Relaxed surfaces of Au2Zr3Pt10 (P3m1)

Miller indices refer to the conventional cell with roughly a = 5.7 Å, c = 34.8 Å. A slab's termination, or an adsorbate's site, needn't be the most stable one. Unless it was free, the lattice is the bulk crystal's, which may come from another functional.

A (0001) slab (8 Au, 40 Pt and 12 Zr atoms), relaxed in PBEsol with the first 44 atoms held:
60
Lattice="5.6565 0 0 -2.8283 4.8987 0 0 0 47.4157" pbc="T T F"
Zr 0 3.266 12.138
Pt 1.443 0.833 12.222
Pt 4.213 0.833 12.222
Pt 2.828 3.232 12.222
Zr 0 0 14.53
Pt -1.412 2.451 14.523
Pt 1.412 2.451 14.523
Pt 0 4.896 14.523
Zr 2.828 1.633 16.812
Pt 0 1.668 16.83
Pt -1.384 4.065 16.83
Pt 1.384 4.065 16.83
Zr 0 0 19.133
Pt 2.828 0.001 19.135
Pt 1.415 2.449 19.135
Pt 4.242 2.449 19.135
Pt 1.444 0.834 21.441
Pt 4.212 0.834 21.441
Pt 2.828 3.231 21.441
Zr 0 3.266 21.438
Zr 0 0 23.748
Pt 2.828 0 23.746
Pt -1.414 2.449 23.746
Pt 1.414 2.449 23.746
Zr 2.828 1.633 26.058
Pt 0 1.668 26.051
Pt -1.384 4.065 26.051
Pt 1.384 4.065 26.051
Zr 0 0 28.366
Pt 2.828 0 28.356
Pt -1.414 2.449 28.356
Pt 1.414 2.449 28.356
Pt 1.447 0.835 30.661
Pt 4.21 0.835 30.661
Pt 2.828 3.228 30.661
Zr 0 3.266 30.682
Zr 0 0 32.962
Pt -1.409 2.452 32.97
Pt 1.409 2.452 32.97
Pt 0 4.892 32.97
Pt 0 1.622 35.234
Pt -1.424 4.088 35.234
Pt 1.424 4.088 35.234
Zr 2.828 1.633 35.326
Au 2.828 1.633 7.45
Au 0 1.616 7.571
Au -1.428 4.091 7.571
Au 1.428 4.091 7.571
Pt 2.828 0.004 9.928
Pt 1.418 2.447 9.928
Pt 4.239 2.447 9.928
Zr 0 0 9.994
Pt 1.395 0.805 37.515
Pt 4.262 0.805 37.515
Pt 2.828 3.288 37.515
Au 0 3.266 37.585
Pt 0 0 39.815
Au 2.828 0.011 39.927
Au 1.424 2.444 39.927
Au 4.233 2.444 39.927
